Relaxed structures: SnSe2 on BiOBr

In the stack, the two sheets are strained by up to about 3% to share a cell.

The stack (Bi20Br20O20Se24Sn12), relaxed in r2SCAN+rVV10:
96
Lattice="7.7182 0 0 3.8591 19.6698 0 0 0 26.3296" pbc="T T F"
Br 3.859 1.968 6.997
Br 7.718 1.968 6.997
Br 3.86 5.9 6.998
Br 7.719 5.9 6.998
Br 3.859 9.835 6.997
Br 7.718 9.835 6.997
Br 3.858 13.769 6.998
Br 7.717 13.769 6.998
Br 3.86 17.702 6.997
Br 7.719 17.702 6.997
Bi 1.93 -0.002 8.593
Bi 5.789 -0.002 8.593
Bi 1.93 3.933 8.591
Bi 5.789 3.933 8.591
Bi 1.929 7.868 8.593
Bi 5.789 7.868 8.593
Bi 5.789 11.803 8.591
Bi 9.648 11.803 8.591
Bi 5.789 15.737 8.593
Bi 9.648 15.737 8.593
O 1.929 1.967 9.837
O 5.788 1.967 9.837
O 1.929 5.899 9.836
O 5.788 5.899 9.836
O 1.929 9.837 9.835
O 5.788 9.837 9.835
O 5.789 13.768 9.838
O 9.648 13.768 9.838
O 5.789 17.703 9.834
O 9.648 17.703 9.834
O 0 0.001 9.86
O 3.859 0.001 9.86
O 3.859 3.933 9.862
O 7.718 3.933 9.862
O 3.859 7.868 9.859
O 7.718 7.868 9.859
O 3.86 11.803 9.861
O 7.719 11.803 9.861
O 3.86 15.734 9.862
O 7.719 15.734 9.862
Bi 3.858 1.967 11.104
Bi 7.717 1.967 11.104
Bi 3.859 5.899 11.102
Bi 7.718 5.899 11.102
Bi 3.86 9.837 11.102
Bi 7.719 9.837 11.102
Bi 3.859 13.769 11.105
Bi 7.718 13.769 11.105
Bi 3.861 17.703 11.107
Bi 7.72 17.703 11.107
Br 1.935 3.929 12.706
Br 5.795 3.929 12.706
Br 1.921 7.869 12.665
Br 5.78 7.869 12.665
Br 5.795 11.806 12.708
Br 9.654 11.806 12.708
Br 5.786 15.747 12.697
Br 9.645 15.747 12.697
Br 5.786 19.658 12.695
Br 9.645 19.658 12.695
Se 2.243 1.272 16.174
Se 6.102 1.272 16.174
Se 4.163 4.544 16.169
Se 8.022 4.544 16.169
Se 2.247 7.814 16.194
Se 6.106 7.814 16.194
Se 4.162 11.088 16.169
Se 8.021 11.088 16.169
Se 6.101 14.365 16.173
Se 9.96 14.365 16.173
Se 4.166 17.654 16.16
Se 8.025 17.654 16.16
Sn 6.099 16.561 17.744
Sn 9.958 16.561 17.744
Sn 0.311 0.174 17.751
Sn 4.17 0.174 17.751
Sn 2.239 3.452 17.751
Sn 6.098 3.452 17.751
Sn 4.169 6.725 17.761
Sn 8.028 6.725 17.761
Sn 2.241 10.006 17.757
Sn 6.1 10.006 17.757
Sn 4.168 13.28 17.752
Sn 8.027 13.28 17.752
Se 4.17 2.358 19.331
Se 8.029 2.358 19.331
Se 2.239 5.631 19.336
Se 6.098 5.631 19.336
Se 4.172 8.917 19.337
Se 8.031 8.917 19.337
Se 6.096 12.194 19.332
Se 9.955 12.194 19.332
Se 4.172 15.473 19.326
Se 8.031 15.473 19.326
Se 6.098 18.747 19.324
Se 9.957 18.747 19.324
